Relaxed surfaces of Sc15B18F2Mg6 (P31m)

Miller indices refer to the conventional cell with roughly a = 5.5 Å, c = 21.7 Å. A slab's termination, or an adsorbate's site, needn't be the most stable one. Unless it was free, the lattice is the bulk crystal's, which may come from another functional.

A (10-10) slab (54 B, 6 F, 18 Mg and 45 Sc atoms, net moment 9.9 μB), relaxed in r2SCAN:
123
Lattice="5.4852 0 0 0 21.69 0 0 0 27.5892" pbc="T T F"
Mg 1.888 16.294 7.249
Sc 5.204 18.894 7.216
Sc 1.876 0.18 7.319
Sc 1.745 10.213 7.321
F 0.29 11.751 7.299
Sc 1.84 3.483 7.424
Sc 1.828 6.978 7.412
Mg 0.101 13.711 7.428
B 5.408 1.667 7.65
B 5.402 8.724 7.631
B 3.745 8.766 7.634
B 3.755 1.694 7.657
B 3.763 5.22 7.69
B 5.388 5.225 7.69
Mg 4.561 16.264 8.822
Sc 2.487 18.976 8.813
Mg 2.816 13.595 8.907
Sc 4.58 10.53 8.958
Sc 4.564 21.608 9.043
B 0.943 1.7 9.071
B 2.73 1.701 9.078
Sc 4.58 3.452 9.105
B 0.941 5.233 9.071
B 2.724 5.234 9.071
Sc 4.571 7 9.099
B 0.929 8.799 9.086
B 2.735 8.779 9.062
Sc 5.314 18.852 10.423
Mg 1.889 16.275 10.468
Sc 1.833 3.462 10.646
Sc 1.834 7 10.646
B 0.013 8.75 10.648
B 3.671 8.833 10.647
Sc 1.844 10.461 10.629
F 0.054 11.735 10.591
Mg 0.017 13.788 10.572
Sc 1.821 21.639 10.595
B 0.002 1.663 10.655
B 3.658 1.678 10.658
B 0.003 5.229 10.669
B 3.664 5.232 10.668
Sc 2.623 18.883 12.144
B 0.92 1.674 12.225
B 2.74 1.663 12.225
Sc 4.574 3.456 12.212
B 0.923 5.234 12.23
B 2.743 5.233 12.231
Sc 4.576 7.004 12.21
B 0.927 8.829 12.219
B 2.752 8.759 12.223
Sc 4.574 10.471 12.181
F 2.731 11.75 12.208
Mg 2.758 13.786 12.164
Mg 4.622 16.264 12.184
Sc 4.569 21.625 12.197
B 3.661 1.67 13.795
B 5.483 1.661 13.795
Sc 1.83 3.462 13.795
B 0.001 5.237 13.795
B 3.665 5.232 13.795
Sc 1.837 7 13.795
B 0.006 8.804 13.795
B 3.667 8.831 13.795
Sc 1.848 10.457 13.795
Mg 0 13.643 13.795
Mg 1.847 16.258 13.795
Sc 5.387 18.883 13.795
Sc 1.829 21.644 13.795
B 0.92 1.674 15.364
B 2.74 1.663 15.364
Sc 4.574 3.456 15.378
B 0.923 5.234 15.359
B 2.743 5.233 15.358
Sc 4.576 7.004 15.38
B 0.927 8.829 15.371
B 2.752 8.759 15.366
Sc 4.574 10.471 15.408
F 2.731 11.75 15.382
Mg 2.758 13.786 15.425
Mg 4.622 16.264 15.405
Sc 2.623 18.883 15.445
Sc 4.569 21.625 15.393
B 0.002 1.663 16.934
B 3.658 1.678 16.931
Sc 1.833 3.462 16.944
B 0.003 5.229 16.921
B 3.664 5.232 16.921
Sc 1.834 7 16.943
B 0.013 8.75 16.941
B 3.671 8.833 16.942
Sc 1.844 10.461 16.96
F 0.054 11.735 16.998
Mg 0.017 13.788 17.017
Sc 1.821 21.639 16.994
Mg 1.889 16.275 17.121
Sc 5.314 18.852 17.166
B 0.943 1.7 18.519
B 2.73 1.701 18.512
Sc 4.58 3.452 18.484
B 0.941 5.233 18.518
B 2.724 5.234 18.518
Sc 4.571 7 18.49
B 0.929 8.799 18.503
B 2.735 8.779 18.527
Sc 4.564 21.608 18.546
Sc 4.58 10.53 18.631
Mg 2.816 13.595 18.682
Mg 4.561 16.264 18.767
Sc 2.487 18.976 18.776
B 3.755 1.694 19.932
B 5.408 1.667 19.94
B 3.763 5.22 19.9
B 5.388 5.225 19.899
B 5.402 8.724 19.958
B 3.745 8.766 19.955
Sc 1.84 3.483 20.165
Sc 1.828 6.978 20.177
Mg 0.101 13.711 20.161
Sc 1.876 0.18 20.27
Sc 1.745 10.213 20.268
F 0.29 11.751 20.29
Mg 1.888 16.294 20.341
Sc 5.204 18.894 20.373

A (10-11) slab (54 B, 6 F, 18 Mg and 45 Sc atoms, net moment 9.4 μB), relaxed in r2SCAN with the first 50 atoms held:
123
Lattice="5.4852 0 0 2.7426 22.2041 0 0 0 28.7681" pbc="T T F"
B 0.913 4.095 11.664
B 2.743 4.101 11.665
Mg 5.485 12.766 11.942
Sc 4.57 5.8 12.038
Sc 4.57 20.834 12.09
B 2.743 7.552 12.421
B 6.395 7.577 12.427
B 3.656 0.314 12.456
B 5.485 0.298 12.453
Mg 7.327 15.202 12.499
Sc 1.829 2.039 12.834
Sc 4.584 9.17 12.776
Sc 5.485 17.784 13.041
B 3.657 3.756 13.212
B 5.485 3.757 13.211
Mg 2.743 12.307 13.463
Sc 1.829 5.461 13.584
Sc 7.312 20.496 13.633
B 3.659 7.237 13.977
B 5.485 7.17 13.959
Mg 4.544 14.868 14.024
B 3.656 22.179 14.004
B 5.485 22.163 14
Sc 1.822 8.828 14.333
Sc 4.571 1.7 14.382
F 5.485 10.09 14.598
Sc 2.743 17.47 14.593
B 0.915 3.417 14.756
B 2.743 3.418 14.758
Mg 5.485 12.088 15.036
Sc 4.571 5.122 15.132
Sc 4.573 20.157 15.182
B 2.743 6.831 15.505
B 0.916 6.9 15.517
Mg 1.842 14.534 15.548
B 2.743 21.827 15.548
B 6.4 21.84 15.55
Sc 1.828 1.361 15.928
Sc 4.565 8.494 15.858
F 2.743 9.751 16.145
Sc 5.485 17.106 16.135
B 3.655 3.078 16.304
B 5.485 3.084 16.306
Mg 2.743 11.75 16.583
Sc 1.828 4.783 16.678
Sc 7.312 19.817 16.731
B 5.485 6.536 17.062
B 3.652 6.561 17.067
B 3.656 21.501 17.097
B 5.485 21.486 17.094
Sc 7.323 22.186 7.368
Mg 4.722 16.456 7.788
B 1.003 1.278 7.98
B 2.661 1.277 7.988
Sc 1.81 9.91 7.987
Sc 4.579 3.075 8.145
B 3.76 8.63 8.114
B 5.32 8.671 8.12
Sc 2.518 18.866 8.237
B 1.022 4.735 8.782
B 2.634 4.736 8.786
Sc 4.577 6.477 8.836
Mg 5.47 13.42 8.776
Sc 4.567 21.465 8.975
Mg 7.411 15.905 9.246
B 3.672 0.989 9.393
B 5.472 0.986 9.395
B 2.715 8.214 9.385
B 6.403 8.299 9.413
F 2.58 11.121 9.701
Sc 1.829 2.694 9.777
Sc 4.527 10.045 9.793
Sc 5.404 18.502 9.907
B 3.681 4.423 10.117
B 5.462 4.42 10.12
Mg 2.76 13.087 10.278
Sc 1.826 6.192 10.514
Sc 7.308 21.158 10.498
B 0.914 0.637 10.929
B 2.741 0.624 10.926
B 5.476 7.847 10.881
B 3.663 7.926 10.898
Mg 4.625 15.601 10.887
Sc 1.847 9.534 11.217
Sc 4.571 2.379 11.289
Sc 2.7 18.161 11.382
F 5.587 10.772 11.58
Mg 4.646 14.156 17.25
Sc 4.571 1.016 17.477
Sc 1.834 8.198 17.454
B 0.924 2.743 17.82
B 2.734 2.744 17.819
Sc 2.671 16.732 17.877
Sc 4.567 4.438 18.177
Mg 5.573 11.102 18.175
Sc 4.576 19.417 18.257
B 0.9 6.21 18.591
B 2.748 6.21 18.603
B 2.729 21.164 18.63
B 6.427 21.164 18.636
Mg 1.924 13.688 18.792
Sc 1.834 0.696 19.014
Sc 4.555 7.803 19.037
B 3.679 2.407 19.376
B 5.466 2.411 19.375
Sc 5.469 16.321 19.369
Sc 1.827 4.174 19.741
Mg 2.879 10.685 19.661
B 3.714 5.75 20.022
B 5.421 5.765 20.024
Sc 7.36 19.274 20.018
B 3.759 20.846 20.008
B 5.402 20.829 20.009
Mg 4.803 13.29 20.412
Sc 4.579 0.361 20.621
Sc 1.796 7.139 20.703
F 3.965 9.091 20.7
B 1.014 2.174 20.76
B 2.647 2.173 20.76
Sc 2.686 15.782 20.871
Mg 5.643 10.106 21.075
Sc 4.568 3.79 21.243
F 1.079 8.633 21.914

A (20-21) slab (90 B, 10 F, 30 Mg and 75 Sc atoms, net moment 16.4 μB), relaxed in r2SCAN with the first 75 atoms held:
205
Lattice="5.4852 0 0 2.7426 43.6394 0 0 0 26.6201" pbc="T T F"
Sc 1.822 9.675 11.176
Sc 4.57 24.498 11.195
F 5.485 10.957 11.305
Sc 5.485 40.003 11.3
B 6.398 26.245 11.386
B 2.743 26.251 11.387
Mg 5.485 12.991 11.528
Sc 4.57 27.98 11.576
Sc 7.312 42.763 11.6
B 0.914 0.836 11.79
B 2.743 0.82 11.788
Mg 1.842 15.477 11.777
B 2.743 29.763 11.772
B 6.395 29.789 11.774
Sc 4.571 2.592 11.982
Sc 4.584 31.409 11.952
Sc 5.485 18.097 12.087
B 0.915 4.339 12.172
B 2.743 4.34 12.173
Mg 2.743 34.602 12.301
Sc 4.571 6.074 12.364
Sc 1.827 20.856 12.391
B 2.743 7.813 12.554
B 0.916 7.883 12.558
B 3.656 22.57 12.576
B 5.485 22.554 12.575
Mg 4.544 37.208 12.587
Sc 4.565 9.505 12.728
Sc 1.829 24.325 12.768
F 2.743 10.784 12.879
Sc 2.743 39.856 12.877
B 3.657 26.073 12.962
B 5.485 26.074 12.96
Mg 2.743 12.818 13.102
Sc 1.829 27.808 13.15
Sc 4.573 42.59 13.176
B 5.485 29.547 13.341
B 3.658 0.664 13.364
B 5.485 0.65 13.362
Mg 4.584 15.3 13.397
B 3.659 29.616 13.352
Sc 7.307 31.236 13.537
Sc 1.828 2.419 13.556
B 3.655 4.167 13.747
B 5.485 4.173 13.748
Sc 2.743 17.925 13.661
F 5.485 32.518 13.666
Sc 1.828 5.902 13.937
Mg 5.485 34.552 13.889
Sc 4.57 20.684 13.961
B 3.652 7.71 14.135
B 5.485 7.685 14.133
B 2.743 22.381 14.149
Mg 7.327 37.038 14.138
B 6.399 22.397 14.151
Sc 1.841 9.331 14.313
Sc 4.571 24.153 14.343
Sc 5.485 39.658 14.448
B 2.743 25.901 14.534
B 6.4 25.9 14.533
Mg 5.485 12.524 14.662
Sc 4.571 27.635 14.725
Sc 7.312 42.417 14.752
B 0.914 0.491 14.937
B 2.743 0.475 14.936
Mg 1.802 15.13 14.948
B 2.743 29.374 14.915
B 6.402 29.444 14.919
Sc 4.571 2.247 15.129
Sc 4.565 31.066 15.089
Sc 5.485 17.777 15.238
F 2.743 32.346 15.24
B 0.915 3.994 15.323
B 2.743 3.996 15.321
Mg 2.743 34.38 15.463
Mg 2.595 38.059 7.426
Sc 1.823 6.587 7.617
Sc 4.583 21.674 7.565
Mg 5.659 36.29 7.624
B 3.798 4.832 7.772
B 5.345 4.844 7.768
Sc 1.737 9.829 7.855
B 5.392 8.329 7.988
B 3.732 8.376 7.996
F 5.781 11.377 8.031
B 2.662 23.037 8.035
B 6.488 23.041 8.029
Sc 4.578 24.853 7.985
Sc 5.354 39.999 8.057
Sc 4.567 28.313 8.35
Mg 5.58 13.298 8.424
B 2.64 26.56 8.436
B 6.501 26.554 8.434
Sc 7.351 43.233 8.382
Mg 1.961 15.841 8.59
Sc 4.491 31.529 8.648
B 1.029 1.069 8.843
B 2.653 1.059 8.835
Sc 4.581 2.852 8.774
Sc 5.283 18.45 8.8
B 2.659 30.037 8.77
B 6.474 30.09 8.777
F 3.013 33.082 8.91
Mg 2.764 35.067 8.909
B 0.93 4.736 9.038
B 2.721 4.735 9.034
Sc 1.823 21.141 9.236
Sc 4.562 6.482 9.288
B 0.913 8.222 9.45
B 2.729 8.208 9.426
Sc 4.566 9.956 9.533
B 3.674 22.903 9.46
B 5.471 22.9 9.463
Sc 1.829 24.642 9.66
Sc 2.598 40.255 9.652
B 3.678 26.408 9.809
B 5.462 26.407 9.81
Mg 4.355 37.633 9.752
Mg 2.807 13.01 9.868
Sc 1.822 28.165 10.036
Sc 4.588 42.809 10.045
B 3.681 0.976 10.238
B 5.478 0.976 10.244
Mg 4.601 15.679 10.168
B 3.671 29.93 10.226
B 5.47 29.869 10.201
F 5.428 32.819 10.231
Sc 7.316 31.65 10.308
Sc 1.833 2.773 10.382
Sc 2.653 18.264 10.467
B 3.665 4.504 10.614
B 5.478 4.503 10.614
Mg 5.486 34.839 10.635
Sc 1.825 6.252 10.784
Sc 4.569 20.99 10.781
Mg 7.184 37.374 10.95
B 5.488 8.001 11.002
B 3.658 8.082 11.01
B 2.743 22.712 11.022
B 6.397 22.724 11.023
Sc 4.572 5.754 15.513
Sc 1.835 20.504 15.584
B 2.745 7.483 15.683
B 0.92 7.559 15.688
B 3.669 22.224 15.699
B 5.486 22.207 15.699
Mg 4.604 36.88 15.803
Sc 4.546 9.215 15.857
F 2.776 10.457 15.926
Sc 1.833 23.945 15.859
B 5.487 25.749 16.092
B 3.656 25.751 16.092
Sc 2.64 39.482 16.219
Sc 1.822 27.424 16.306
Sc 4.569 42.194 16.288
Mg 2.766 12.449 16.366
B 3.684 0.321 16.502
B 5.47 0.321 16.497
B 5.472 29.234 16.488
B 3.655 29.253 16.467
Mg 4.587 14.967 16.604
Sc 1.834 2.068 16.676
Sc 7.312 30.949 16.773
B 3.685 3.839 16.9
B 5.465 3.838 16.899
Sc 2.598 17.629 16.927
Sc 1.836 5.608 17.058
Sc 4.587 20.34 17.124
Mg 5.54 34.002 17.096
B 3.67 7.391 17.241
B 5.479 7.376 17.24
B 2.746 22.073 17.266
B 6.424 22.077 17.274
Mg 7.315 36.63 17.374
Sc 1.816 9.118 17.478
Sc 4.581 23.893 17.474
B 6.464 25.447 17.542
B 2.684 25.452 17.54
Sc 5.399 39.311 17.733
B 1.014 0.146 17.898
B 2.658 0.123 17.899
Mg 5.508 12.06 17.892
B 2.646 29.011 17.914
B 6.475 29.053 17.915
Sc 4.563 27.216 17.958
Sc 7.359 42.22 18.073
Mg 1.844 14.802 18.166
Sc 4.58 1.913 18.336
B 1.023 3.685 18.271
B 2.644 3.684 18.271
Sc 4.475 30.453 18.363
Sc 5.321 17.398 18.483
F 3.024 31.997 18.526
Mg 2.831 33.964 18.577
Sc 4.571 5.424 18.722
B 1.003 7.204 18.669
B 2.661 7.261 18.691
B 3.763 21.982 18.704
B 5.416 21.961 18.711
F 5.98 10.328 18.888
Sc 1.887 20.417 18.853
Sc 1.84 23.699 18.997
Mg 4.703 36.473 18.976
Sc 4.658 8.636 19.102
Sc 2.577 38.884 19.313

A (20-21) slab (90 B, 10 F, 30 Mg and 75 Sc atoms, net moment 17 μB), relaxed in r2SCAN with the first 75 atoms held:
205
Lattice="5.4852 0 0 2.7426 43.6394 0 0 0 26.5771" pbc="T T F"
Sc 5.485 18.442 11.171
F 2.743 33.035 11.176
B 0.913 4.684 11.257
B 2.743 4.69 11.258
Sc 4.57 6.419 11.447
Mg 2.743 35.069 11.398
Sc 1.827 21.201 11.471
B 0.91 8.228 11.645
B 2.743 8.202 11.642
Mg 4.584 37.556 11.647
B 3.656 22.914 11.661
B 5.485 22.898 11.659
Sc 4.584 9.848 11.822
Sc 1.829 24.67 11.853
B 3.657 26.418 12.043
B 5.485 26.419 12.044
Sc 2.743 40.175 11.958
Mg 2.743 13.041 12.172
Sc 1.829 28.152 12.235
Sc 4.57 42.934 12.262
B 3.656 1.008 12.447
B 5.485 0.992 12.446
B 5.485 29.891 12.424
B 3.659 29.961 12.428
Mg 4.544 15.647 12.457
Sc 1.829 2.764 12.639
Sc 7.307 31.583 12.599
Sc 2.743 18.294 12.747
F 5.485 32.863 12.75
B 3.657 4.511 12.832
B 5.485 4.513 12.831
Sc 1.829 6.247 13.02
Sc 4.573 21.029 13.047
Mg 5.485 34.897 12.972
B 5.485 7.986 13.211
B 3.659 8.055 13.223
B 2.743 22.729 13.233
B 6.4 22.742 13.234
Mg 7.327 37.378 13.267
Sc 1.822 9.675 13.407
Sc 4.57 24.498 13.427
F 5.485 10.957 13.537
Sc 5.485 40.003 13.532
B 6.398 26.245 13.618
B 2.743 26.251 13.619
Mg 5.485 12.991 13.759
Sc 4.57 27.98 13.808
Sc 7.312 42.763 13.832
B 0.914 0.836 14.022
B 2.743 0.82 14.02
Mg 1.842 15.477 14.008
B 2.743 29.763 14.003
B 6.395 29.789 14.006
Sc 4.571 2.592 14.214
Sc 4.584 31.409 14.183
Sc 5.485 18.097 14.319
B 0.915 4.339 14.404
B 2.743 4.34 14.405
Mg 2.743 34.602 14.533
Sc 4.571 6.074 14.596
Sc 1.827 20.856 14.623
B 2.743 7.813 14.785
B 0.916 7.883 14.789
B 3.656 22.57 14.808
B 5.485 22.554 14.807
Mg 4.544 37.208 14.818
Sc 4.565 9.505 14.96
Sc 1.829 24.325 15
F 2.743 10.784 15.111
Sc 2.743 39.856 15.108
B 3.657 26.073 15.193
B 5.485 26.074 15.192
Mg 2.743 12.818 15.333
Sc 1.829 27.808 15.381
Sc 4.573 42.59 15.408
Mg 2.596 16.514 7.297
Sc 4.584 0.117 7.433
Mg 5.662 14.737 7.501
Sc 4.564 28.607 7.565
Sc 4.467 31.812 7.701
B 2.648 30.279 7.832
B 6.472 30.324 7.845
B 1.004 1.48 7.901
B 2.664 1.477 7.905
Sc 4.577 3.295 7.856
Sc 5.365 18.449 7.928
F 3.029 33.37 7.869
Sc 4.567 6.754 8.221
Sc 1.867 21.766 8.221
B 1.017 4.992 8.307
B 2.64 4.998 8.308
Mg 2.859 35.3 8.29
Sc 4.491 9.973 8.522
Mg 4.689 37.895 8.464
B 0.989 8.53 8.648
B 2.659 8.477 8.64
Sc 1.836 25.081 8.64
B 3.763 23.227 8.686
B 5.408 23.22 8.677
Sc 2.548 40.527 8.675
F 3.014 11.525 8.781
Mg 2.765 13.51 8.781
B 3.718 26.86 9.041
B 5.423 26.861 9.039
Sc 1.821 28.412 9.109
Sc 4.568 43.222 9.113
B 3.675 1.339 9.331
B 5.472 1.337 9.334
B 3.651 30.28 9.322
B 5.48 30.259 9.297
Sc 7.318 31.959 9.362
Sc 1.83 3.079 9.532
Sc 2.605 18.726 9.51
Mg 4.35 16.081 9.622
B 3.68 4.846 9.681
B 5.46 4.846 9.682
Mg 5.562 35.071 9.728
Sc 1.822 6.606 9.907
Sc 4.591 21.309 9.883
Mg 7.344 37.741 10.019
B 5.47 8.308 10.07
B 3.671 8.37 10.095
F 5.428 11.26 10.103
B 2.736 23.089 10.101
B 6.426 23.092 10.095
Sc 1.831 10.088 10.181
Sc 4.575 24.879 10.266
Sc 5.398 40.333 10.335
Mg 5.488 13.282 10.505
B 2.744 26.561 10.487
B 6.398 26.565 10.487
Sc 4.566 28.368 10.714
Sc 7.312 43.067 10.654
Mg 1.697 15.823 10.814
B 2.746 1.148 10.891
B 0.911 1.161 10.892
B 2.736 30.059 10.867
B 6.406 30.145 10.876
Sc 4.563 31.77 11.019
Sc 4.571 2.932 11.07
B 3.66 0.636 15.56
B 5.492 0.622 15.56
B 3.666 29.629 15.556
B 5.487 29.556 15.551
Mg 4.595 15.324 15.671
Sc 7.291 31.29 15.732
Sc 1.831 2.417 15.791
F 5.518 32.53 15.784
B 3.664 4.166 15.963
B 5.478 4.166 15.962
Sc 2.64 17.926 16.09
Sc 1.821 5.888 16.191
Sc 4.57 20.632 16.16
Mg 5.494 34.515 16.248
B 3.655 7.725 16.329
B 5.473 7.705 16.348
B 2.727 22.399 16.367
B 6.427 22.399 16.373
Sc 4.577 24.145 16.547
Mg 7.327 37.029 16.47
Sc 1.817 9.451 16.622
B 2.725 25.914 16.771
B 6.425 25.913 16.772
Sc 5.326 39.688 16.783
Sc 4.58 27.681 16.929
Sc 7.321 42.34 16.93
Mg 5.527 12.455 16.962
B 0.944 0.474 17.141
B 2.738 0.475 17.134
B 2.739 29.447 17.108
B 6.415 29.46 17.108
Mg 1.823 15.084 17.228
Sc 4.582 2.17 17.286
Sc 4.561 31.208 17.357
B 0.936 3.923 17.547
B 2.729 3.928 17.544
Sc 5.397 17.756 17.605
Sc 4.566 5.807 17.813
B 2.638 7.528 17.759
B 1.004 7.57 17.761
B 3.757 22.223 17.768
B 5.4 22.2 17.769
Mg 2.741 34.075 17.77
Sc 1.875 20.657 17.943
Mg 4.575 36.863 18.034
B 3.766 25.762 18.143
B 5.387 25.759 18.145
Sc 4.479 8.994 18.198
Sc 1.839 23.992 18.206
F 3.012 10.501 18.394
Sc 2.546 39.458 18.357
B 3.759 0.277 18.544
Mg 2.809 12.46 18.459
B 3.752 29.281 18.533
B 5.415 0.249 18.552
Sc 1.827 27.504 18.591
B 5.405 29.338 18.555
Sc 4.629 42.386 18.688
B 3.801 3.807 18.805
B 5.348 3.81 18.807
Mg 4.714 14.925 18.849
F 3.271 32.395 18.826
Sc 1.841 2.062 18.945
Sc 7.407 30.726 18.963
Sc 2.571 17.318 19.184
